Relaxed point defects in HfGe (Pnma)

Each is one defect in a periodic cell, named by the atoms that it adds and removes. Nearby atoms may have rearranged, and its site needn't be the most stable one. Unless it was free, the lattice is the bulk crystal's, which may come from another functional.

Au in place of one Hf atom (AuGe24Hf23), relaxed in r2SCAN:
48
Lattice="6.9618 -3.9141 -5.3295 6.9618 -3.9141 5.3295 6.9618 -15.6564 0" pbc="T T T"
Hf 8.257 -6.867 -4.586
Ge 10.127 -12.717 -4.482
Ge 13.643 -16.556 -3.45
Hf 11.716 -14.646 -3.379
Ge 6.648 -4.97 -3.438
Hf 4.726 -2.909 -3.366
Hf 11.705 -10.766 -3.339
Hf 16.171 -20.566 -1.96
Hf 9.221 -12.733 -1.939
Hf 9.237 -8.824 -1.935
Ge 14.291 -18.587 -1.812
Ge 14.301 -14.637 -1.799
Ge 7.33 -10.771 -1.811
Ge 7.322 -6.887 -1.798
Ge 17.743 -18.582 -0.855
Ge 10.82 -14.684 -0.847
Ge 10.783 -10.794 -0.782
Ge 10.791 -6.839 -0.836
Ge 3.855 -2.917 -0.802
Hf 12.729 -16.632 -0.731
Hf 12.709 -12.713 -0.697
Hf 5.735 -8.824 -0.704
Hf 12.662 -8.839 -0.735
Hf 5.754 -4.886 -0.729
Au 7.455 -14.692 0.538
Hf 15.179 -18.586 0.7
Hf 15.192 -14.674 0.744
Hf 8.256 -10.727 0.735
Hf 8.241 -6.829 0.74
Ge 17.098 -20.517 0.844
Ge 10.055 -16.561 0.796
Ge 10.037 -12.802 0.795
Ge 10.154 -8.782 0.844
Ge 3.188 -4.902 0.844
Ge 13.595 -16.625 1.806
Ge 13.605 -12.721 1.846
Ge 6.663 -8.781 1.845
Ge 6.635 -4.9 1.811
Hf 4.755 -2.932 1.943
Hf 11.724 -14.677 1.955
Hf 11.688 -10.788 1.955
Hf 16.192 -20.547 3.385
Ge 14.25 -18.597 3.366
Hf 9.216 -12.7 3.378
Hf 9.246 -8.789 3.392
Ge 7.333 -6.848 3.536
Ge 10.804 -10.767 4.513
Hf 12.667 -16.6 4.592

Au in place of one Ge atom (AuGe23Hf24), relaxed in r2SCAN:
48
Lattice="6.9618 -3.9141 -5.3295 6.9618 -3.9141 5.3295 6.9618 -15.6564 0" pbc="T T T"
Hf 8.205 -6.845 -4.611
Ge 10.112 -12.73 -4.491
Ge 13.6 -16.665 -3.481
Ge 6.64 -4.864 -3.484
Hf 11.696 -14.687 -3.38
Hf 11.681 -10.768 -3.379
Hf 4.669 -2.941 -3.417
Hf 16.19 -20.582 -1.952
Au 14.213 -18.591 -1.881
Hf 9.202 -12.714 -1.949
Hf 9.197 -8.816 -1.947
Ge 14.259 -14.673 -1.833
Ge 7.293 -10.77 -1.828
Ge 7.289 -6.856 -1.834
Ge 17.739 -18.602 -0.838
Ge 10.772 -14.658 -0.842
Ge 10.78 -10.759 -0.827
Ge 10.785 -6.859 -0.845
Ge 3.848 -2.935 -0.838
Hf 12.662 -16.594 -0.685
Hf 12.686 -12.708 -0.711
Hf 5.726 -8.824 -0.707
Hf 12.691 -8.807 -0.708
Hf 5.703 -4.935 -0.68
Hf 8.206 -14.673 0.648
Hf 15.17 -18.587 0.74
Hf 15.161 -14.684 0.714
Hf 8.199 -10.769 0.72
Hf 8.195 -6.842 0.708
Ge 17.059 -20.541 0.828
Ge 10.106 -16.628 0.832
Ge 10.106 -12.71 0.838
Ge 10.088 -8.81 0.83
Ge 3.143 -4.895 0.834
Ge 13.586 -16.632 1.841
Ge 13.593 -12.712 1.834
Ge 6.632 -8.81 1.841
Ge 6.627 -4.893 1.844
Hf 11.676 -14.665 1.945
Hf 4.721 -2.938 1.943
Hf 11.687 -10.751 1.951
Hf 16.18 -20.55 3.383
Hf 9.233 -12.698 3.385
Hf 9.216 -8.803 3.392
Ge 14.254 -18.595 3.475
Ge 7.306 -6.846 3.5
Ge 10.779 -10.778 4.5
Hf 12.692 -16.641 4.622
